Relaxed structures from a DFT study of interstitial H at the perfect basal screw dislocation in AlN (P63mc)

They can include metastable forms and reference structures, such as a clean host or a free molecule. Learned potentials proposed many of the starting structures, and made any amorphous part.

The defect in the perfect supercell (Al288HN288, charge +3), relaxed in r2SCAN:
577
Lattice="16.144 -14.9349 0 16.144 14.9349 0 0 0 12.4276" pbc="T T T"
N 17.966 -13.079 0
Al 14.357 -12.464 0
N 14.356 -10.564 0
N 19.733 -10.552 0
Al 12.56 -9.974 0
Al 17.939 -9.959 0
N 12.559 -8.072 0
N 17.938 -8.064 0
N 23.315 -8.063 0
Al 8.97 -7.487 0
Al 14.352 -7.483 0
Al 19.73 -7.471 0
N 8.967 -5.584 0
N 14.35 -5.581 0
N 19.73 -5.574 0
N 25.11 -5.578 0
Al 7.175 -5.002 0
Al 12.556 -4.995 0
Al 17.936 -4.987 0
Al 23.317 -4.988 0
N 7.165 -3.094 0
N 12.553 -3.093 0
N 17.935 -3.087 0
N 23.318 -3.088 0
N 28.699 -3.094 0
Al 3.548 -2.678 0
Al 8.965 -2.509 0
Al 14.347 -2.504 0
Al 19.73 -2.5 0
Al 25.112 -2.503 0
H 4.675 -0.958 0
N 3.687 -0.655 0
N 8.957 -0.606 0
N 14.345 -0.602 0
N 19.73 -0.599 0
N 25.115 -0.601 0
N 30.505 -0.61 0
Al 1.771 -0.02 0
Al 7.177 -0.004 0
Al 12.552 -0.017 0
Al 17.935 -0.014 0
Al 23.32 -0.014 0
Al 28.706 -0.019 0
N 7.166 1.889 0
N 12.55 1.885 0
N 17.935 1.888 0
N 23.321 1.888 0
N 28.709 1.882 0
Al 3.595 2.498 0
Al 8.967 2.478 0
Al 14.345 2.471 0
Al 19.73 2.474 0
Al 25.115 2.472 0
N 8.963 4.377 0
N 14.344 4.373 0
N 19.729 4.376 0
N 25.115 4.374 0
Al 7.173 4.975 0
Al 12.55 4.961 0
Al 17.935 4.96 0
Al 23.321 4.959 0
N 12.55 6.863 0
N 17.934 6.865 0
N 23.32 6.861 0
Al 14.344 7.446 0
Al 19.728 7.446 0
Al 8.966 7.457 0
N 14.346 9.35 0
N 19.725 9.361 0
Al 12.552 9.938 0
Al 17.913 9.903 0
N 17.907 11.816 0
Al 14.347 12.423 0
N 17.048 -10.566 1.55
N 0.925 -0.618 1.548
N 6.251 -0.607 1.549
N 15.261 -13.058 1.551
Al 17.049 -12.462 1.556
N 11.664 -10.562 1.553
Al 15.251 -9.972 1.552
Al 20.628 -9.956 1.556
N 9.868 -8.073 1.553
N 15.25 -8.072 1.553
N 20.626 -8.062 1.554
Al 11.661 -7.486 1.553
Al 17.04 -7.475 1.553
Al 22.42 -7.474 1.554
N 6.279 -5.587 1.555
N 11.659 -5.583 1.553
N 17.039 -5.576 1.553
N 22.42 -5.575 1.554
Al 9.866 -4.998 1.553
Al 15.246 -4.991 1.553
Al 20.626 -4.987 1.554
Al 26.006 -4.992 1.553
N 4.477 -3.11 1.557
N 9.861 -3.095 1.553
N 15.244 -3.09 1.554
N 20.627 -3.087 1.554
N 26.009 -3.09 1.553
Al 6.277 -2.524 1.561
Al 11.656 -2.508 1.553
Al 17.038 -2.502 1.554
Al 22.421 -2.501 1.553
Al 27.802 -2.507 1.553
N 11.653 -0.605 1.553
N 17.037 -0.6 1.553
N 22.422 -0.6 1.553
N 27.808 -0.605 1.552
Al 9.862 -0.017 1.553
Al 15.243 -0.016 1.554
Al 20.627 -0.014 1.553
Al 26.012 -0.016 1.553
Al 31.397 -0.022 1.553
N 4.48 1.907 1.563
N 9.858 1.884 1.553
N 15.242 1.886 1.554
N 20.628 1.888 1.553
N 26.015 1.885 1.553
Al 6.286 2.494 1.556
Al 11.654 2.472 1.554
Al 17.037 2.472 1.553
Al 22.422 2.473 1.553
Al 27.808 2.471 1.552
N 6.275 4.384 1.554
N 11.653 4.374 1.554
N 17.036 4.375 1.553
N 22.422 4.376 1.553
Al 9.861 4.965 1.554
Al 15.241 4.958 1.554
Al 20.627 4.96 1.553
Al 26.013 4.96 1.553
N 9.86 6.865 1.554
N 15.24 6.859 1.554
N 20.627 6.866 1.553
Al 17.034 7.439 1.557
Al 22.424 7.443 1.554
Al 11.654 7.451 1.554
N 17.032 9.342 1.559
N 11.656 9.353 1.554
Al 15.238 9.932 1.556
Al 20.63 9.912 1.566
N 15.243 11.836 1.555
Al 17.03 12.411 1.564
Al 4.502 0.055 1.686
N 17.94 -13.052 3.109
Al 14.356 -12.463 3.105
N 14.356 -10.563 3.105
N 19.73 -10.548 3.109
Al 12.56 -9.974 3.106
Al 17.935 -9.963 3.107
N 12.559 -8.072 3.107
N 17.936 -8.066 3.106
N 23.315 -8.065 3.108
Al 8.971 -7.488 3.107
Al 14.352 -7.483 3.106
Al 19.729 -7.474 3.108
N 8.969 -5.584 3.107
N 14.35 -5.581 3.107
N 19.729 -5.575 3.107
N 25.11 -5.578 3.107
Al 7.176 -5.003 3.11
Al 12.556 -4.996 3.107
Al 17.936 -4.988 3.107
Al 23.316 -4.989 3.107
N 7.171 -3.097 3.109
N 12.553 -3.093 3.107
N 17.935 -3.088 3.107
N 23.318 -3.088 3.107
N 28.698 -3.094 3.107
Al 3.581 -2.521 3.116
Al 8.968 -2.511 3.108
Al 14.347 -2.505 3.107
Al 19.729 -2.501 3.107
Al 25.112 -2.503 3.107
N 3.576 -0.612 3.132
N 8.962 -0.608 3.105
N 14.345 -0.603 3.107
N 19.73 -0.599 3.107
N 25.115 -0.601 3.106
N 30.502 -0.608 3.103
Al 1.785 -0.014 3.122
Al 7.179 -0.018 3.113
Al 12.552 -0.018 3.107
Al 17.935 -0.014 3.107
Al 23.32 -0.015 3.106
Al 28.704 -0.018 3.105
N 7.168 1.881 3.105
N 12.55 1.884 3.107
N 17.935 1.887 3.107
N 23.321 1.887 3.107
N 28.707 1.883 3.105
Al 3.578 2.5 3.124
Al 8.966 2.475 3.108
Al 14.345 2.471 3.107
Al 19.73 2.473 3.107
Al 25.115 2.472 3.106
N 8.963 4.375 3.107
N 14.344 4.373 3.107
N 19.73 4.375 3.107
N 25.115 4.374 3.106
Al 7.173 4.972 3.109
Al 12.551 4.96 3.107
Al 17.934 4.957 3.108
Al 23.321 4.959 3.107
N 12.55 6.862 3.107
N 17.934 6.859 3.109
N 23.32 6.861 3.108
Al 14.344 7.446 3.108
Al 19.728 7.441 3.11
Al 8.965 7.456 3.107
N 14.344 9.349 3.108
N 19.727 9.344 3.112
Al 12.551 9.938 3.108
Al 17.932 9.927 3.111
N 17.935 11.833 3.109
Al 14.346 12.424 3.109
N 15.249 -13.053 4.66
Al 17.038 -12.458 4.663
N 11.664 -10.561 4.659
N 17.042 -10.559 4.66
Al 15.248 -9.971 4.66
Al 20.628 -9.96 4.663
N 9.868 -8.073 4.66
N 15.248 -8.07 4.66
N 20.626 -8.063 4.661
Al 11.661 -7.486 4.66
Al 17.04 -7.478 4.661
Al 22.42 -7.475 4.661
N 6.277 -5.587 4.661
N 11.659 -5.583 4.66
N 17.039 -5.577 4.66
N 22.42 -5.575 4.66
Al 9.866 -4.999 4.661
Al 15.246 -4.992 4.66
Al 20.626 -4.987 4.66
Al 26.006 -4.993 4.66
N 4.482 -3.1 4.661
N 9.863 -3.096 4.66
N 15.244 -3.09 4.66
N 20.627 -3.087 4.66
N 26.008 -3.091 4.66
Al 6.276 -2.512 4.664
Al 11.657 -2.508 4.66
Al 17.038 -2.502 4.66
Al 22.421 -2.501 4.66
Al 27.801 -2.506 4.66
N 0.892 -0.611 4.662
N 6.272 -0.607 4.66
N 11.654 -0.605 4.66
N 17.037 -0.601 4.66
N 22.422 -0.6 4.66
N 27.807 -0.604 4.659
Al 4.482 -0.015 4.683
Al 9.862 -0.018 4.661
Al 15.243 -0.016 4.66
Al 20.627 -0.014 4.66
Al 26.012 -0.016 4.659
Al 31.387 -0.018 4.662
N 4.481 1.884 4.661
N 9.859 1.883 4.66
N 15.242 1.885 4.661
N 20.628 1.887 4.66
N 26.014 1.886 4.66
Al 6.276 2.478 4.662
Al 11.654 2.472 4.66
Al 17.037 2.471 4.661
Al 22.423 2.472 4.66
Al 27.807 2.472 4.659
N 6.274 4.377 4.66
N 11.653 4.373 4.66
N 17.036 4.372 4.661
N 22.423 4.374 4.66
Al 9.861 4.963 4.661
Al 15.242 4.958 4.661
Al 20.628 4.957 4.661
Al 26.013 4.96 4.66
N 9.86 6.865 4.66
N 15.242 6.86 4.661
N 20.628 6.859 4.661
Al 11.654 7.45 4.661
Al 17.036 7.444 4.662
Al 22.422 7.445 4.661
N 17.035 9.347 4.662
N 11.655 9.352 4.66
Al 15.242 9.933 4.661
Al 20.627 9.93 4.664
N 15.244 11.836 4.661
Al 17.035 12.42 4.664
N 17.937 -13.052 6.214
Al 14.351 -12.462 6.214
N 14.353 -10.561 6.214
N 19.73 -10.557 6.214
Al 12.559 -9.974 6.214
Al 17.937 -9.966 6.214
N 12.558 -8.072 6.214
N 17.937 -8.067 6.214
N 23.315 -8.068 6.214
Al 8.97 -7.488 6.214
Al 14.351 -7.482 6.214
Al 19.729 -7.474 6.214
N 8.968 -5.585 6.214
N 14.35 -5.581 6.214
N 19.729 -5.575 6.214
N 25.109 -5.579 6.214
Al 7.175 -5.001 6.214
Al 12.556 -4.996 6.214
Al 17.936 -4.989 6.214
Al 23.316 -4.989 6.214
N 7.173 -3.097 6.214
N 12.553 -3.093 6.214
N 17.935 -3.088 6.214
N 23.318 -3.088 6.214
N 28.698 -3.095 6.214
Al 3.583 -2.517 6.214
Al 8.967 -2.51 6.214
Al 14.348 -2.505 6.214
Al 19.73 -2.501 6.214
Al 25.111 -2.503 6.214
N 3.579 -0.613 6.214
N 8.964 -0.607 6.214
N 14.345 -0.603 6.214
N 19.73 -0.6 6.214
N 25.115 -0.601 6.214
N 30.493 -0.608 6.214
Al 1.787 -0.018 6.214
Al 7.175 -0.017 6.214
Al 12.552 -0.018 6.214
Al 17.935 -0.015 6.214
Al 23.32 -0.015 6.214
Al 28.7 -0.017 6.214
N 7.17 1.883 6.214
N 12.55 1.884 6.214
N 17.935 1.886 6.214
N 23.322 1.887 6.214
N 28.703 1.884 6.214
Al 3.584 2.481 6.214
Al 8.965 2.474 6.214
Al 14.345 2.471 6.214
Al 19.73 2.471 6.214
Al 25.116 2.472 6.214
N 8.963 4.374 6.214
N 14.344 4.373 6.214
N 19.729 4.373 6.214
N 25.116 4.374 6.214
Al 7.172 4.967 6.214
Al 12.55 4.96 6.214
Al 17.935 4.957 6.214
Al 23.321 4.959 6.214
N 12.55 6.862 6.214
N 17.935 6.859 6.214
N 23.32 6.861 6.214
Al 14.344 7.446 6.214
Al 19.729 7.443 6.214
Al 8.964 7.454 6.214
N 14.345 9.349 6.214
N 19.728 9.347 6.214
Al 12.552 9.938 6.214
Al 17.933 9.931 6.214
N 17.935 11.834 6.214
Al 14.346 12.424 6.214
Al 4.482 -0.015 7.745
N 15.249 -13.053 7.767
Al 17.038 -12.458 7.764
N 11.664 -10.561 7.768
N 17.042 -10.559 7.768
Al 15.248 -9.971 7.767
Al 20.628 -9.96 7.764
N 9.868 -8.073 7.768
N 15.248 -8.07 7.768
N 20.626 -8.063 7.767
Al 11.661 -7.486 7.768
Al 17.04 -7.478 7.767
Al 22.42 -7.475 7.767
N 6.277 -5.587 7.767
N 11.659 -5.583 7.768
N 17.039 -5.577 7.767
N 22.42 -5.575 7.767
Al 9.866 -4.999 7.767
Al 15.246 -4.992 7.768
Al 20.626 -4.987 7.767
Al 26.006 -4.993 7.767
N 4.482 -3.1 7.767
N 9.863 -3.096 7.768
N 15.244 -3.09 7.768
N 20.627 -3.087 7.767
N 26.008 -3.091 7.767
Al 6.276 -2.512 7.764
Al 11.657 -2.508 7.768
Al 17.038 -2.502 7.768
Al 22.421 -2.501 7.767
Al 27.801 -2.506 7.767
N 0.892 -0.611 7.766
N 6.272 -0.607 7.768
N 11.654 -0.605 7.768
N 17.037 -0.601 7.768
N 22.422 -0.6 7.767
N 27.807 -0.604 7.769
Al 9.862 -0.018 7.767
Al 15.243 -0.016 7.768
Al 20.627 -0.014 7.767
Al 26.012 -0.016 7.768
Al 31.387 -0.018 7.765
N 4.481 1.884 7.766
N 9.859 1.883 7.768
N 15.242 1.885 7.768
N 20.628 1.887 7.768
N 26.014 1.886 7.768
Al 6.276 2.478 7.766
Al 11.654 2.472 7.768
Al 17.037 2.471 7.767
Al 22.423 2.472 7.767
Al 27.807 2.472 7.768
N 6.274 4.376 7.768
N 11.653 4.373 7.767
N 17.036 4.372 7.767
N 22.423 4.374 7.767
Al 9.861 4.963 7.767
Al 15.242 4.958 7.767
Al 20.628 4.957 7.767
Al 26.013 4.96 7.768
N 9.86 6.864 7.767
N 15.242 6.86 7.767
N 20.628 6.859 7.766
Al 17.036 7.444 7.766
Al 22.422 7.445 7.767
Al 11.654 7.45 7.767
N 17.035 9.347 7.766
N 11.655 9.352 7.767
Al 15.242 9.933 7.766
Al 20.627 9.93 7.764
N 15.244 11.836 7.767
Al 17.035 12.42 7.764
N 17.94 -13.052 9.318
Al 14.356 -12.463 9.322
N 14.356 -10.563 9.323
N 19.73 -10.548 9.318
Al 12.56 -9.974 9.322
Al 17.935 -9.963 9.32
N 12.559 -8.072 9.321
N 17.936 -8.066 9.322
N 23.315 -8.065 9.32
Al 8.971 -7.488 9.321
Al 14.352 -7.483 9.322
Al 19.729 -7.474 9.32
N 8.969 -5.584 9.321
N 14.35 -5.581 9.321
N 19.729 -5.575 9.321
N 25.11 -5.578 9.321
Al 7.176 -5.003 9.318
Al 12.556 -4.996 9.321
Al 17.936 -4.988 9.321
Al 23.316 -4.989 9.32
N 7.171 -3.097 9.319
N 12.553 -3.093 9.322
N 17.935 -3.088 9.321
N 23.318 -3.088 9.321
N 28.698 -3.094 9.32
Al 3.581 -2.52 9.312
Al 8.968 -2.511 9.32
Al 14.347 -2.505 9.321
Al 19.73 -2.501 9.321
Al 25.112 -2.503 9.321
N 3.576 -0.612 9.296
N 8.962 -0.608 9.323
N 14.345 -0.603 9.321
N 19.73 -0.599 9.321
N 25.115 -0.601 9.321
N 30.502 -0.608 9.324
Al 1.785 -0.014 9.305
Al 7.179 -0.018 9.315
Al 12.552 -0.017 9.321
Al 17.935 -0.014 9.321
Al 23.32 -0.015 9.321
Al 28.704 -0.018 9.322
N 7.168 1.881 9.323
N 12.55 1.884 9.321
N 17.935 1.887 9.321
N 23.321 1.887 9.321
N 28.707 1.883 9.322
Al 3.578 2.5 9.304
Al 8.966 2.475 9.32
Al 14.345 2.471 9.321
Al 19.73 2.473 9.321
Al 25.115 2.472 9.321
N 8.963 4.375 9.321
N 14.344 4.373 9.32
N 19.73 4.375 9.321
N 25.115 4.374 9.321
Al 7.173 4.972 9.318
Al 12.55 4.96 9.321
Al 17.934 4.957 9.32
Al 23.321 4.959 9.32
N 12.55 6.862 9.321
N 17.934 6.859 9.319
N 23.32 6.861 9.32
Al 14.344 7.446 9.32
Al 19.728 7.441 9.317
Al 8.965 7.456 9.321
N 14.344 9.349 9.319
N 19.727 9.344 9.316
Al 12.551 9.938 9.32
Al 17.932 9.927 9.317
N 17.935 11.833 9.319
Al 14.346 12.424 9.318
Al 4.502 0.055 10.742
N 15.261 -13.057 10.876
Al 17.049 -12.462 10.872
N 11.664 -10.562 10.875
N 17.048 -10.565 10.878
Al 15.251 -9.972 10.875
Al 20.628 -9.956 10.872
N 9.868 -8.073 10.874
N 15.249 -8.072 10.875
N 20.626 -8.062 10.874
Al 11.661 -7.486 10.874
Al 17.04 -7.475 10.874
Al 22.42 -7.474 10.874
N 6.279 -5.587 10.873
N 11.659 -5.583 10.874
N 17.039 -5.576 10.874
N 22.42 -5.575 10.874
Al 9.866 -4.998 10.874
Al 15.246 -4.991 10.874
Al 20.626 -4.987 10.874
Al 26.006 -4.992 10.874
N 4.477 -3.11 10.871
N 9.861 -3.095 10.875
N 15.244 -3.09 10.875
N 20.627 -3.087 10.874
N 26.009 -3.09 10.874
Al 6.277 -2.525 10.867
Al 11.656 -2.508 10.875
Al 17.038 -2.502 10.874
Al 22.421 -2.501 10.874
Al 27.802 -2.507 10.874
N 0.925 -0.618 10.88
N 6.251 -0.607 10.879
N 11.653 -0.605 10.875
N 17.037 -0.6 10.874
N 22.422 -0.6 10.874
N 27.808 -0.605 10.875
Al 9.862 -0.017 10.875
Al 15.243 -0.016 10.874
Al 20.627 -0.014 10.874
Al 26.012 -0.016 10.874
Al 31.396 -0.022 10.875
N 4.48 1.907 10.864
N 9.858 1.884 10.875
N 15.242 1.886 10.874
N 20.628 1.888 10.875
N 26.015 1.885 10.875
Al 6.286 2.494 10.872
Al 11.654 2.472 10.874
Al 17.037 2.472 10.875
Al 22.422 2.473 10.874
Al 27.808 2.471 10.875
N 6.275 4.384 10.874
N 11.653 4.374 10.874
N 17.036 4.375 10.874
N 22.422 4.376 10.874
Al 9.861 4.965 10.874
Al 15.241 4.957 10.874
Al 20.627 4.96 10.874
Al 26.013 4.96 10.874
N 9.86 6.865 10.874
N 15.24 6.86 10.874
N 20.627 6.865 10.875
Al 17.034 7.439 10.87
Al 22.424 7.443 10.874
Al 11.654 7.451 10.874
N 17.032 9.342 10.868
N 11.656 9.353 10.874
Al 15.238 9.932 10.872
Al 20.63 9.912 10.862
N 15.243 11.836 10.872
Al 17.03 12.411 10.864
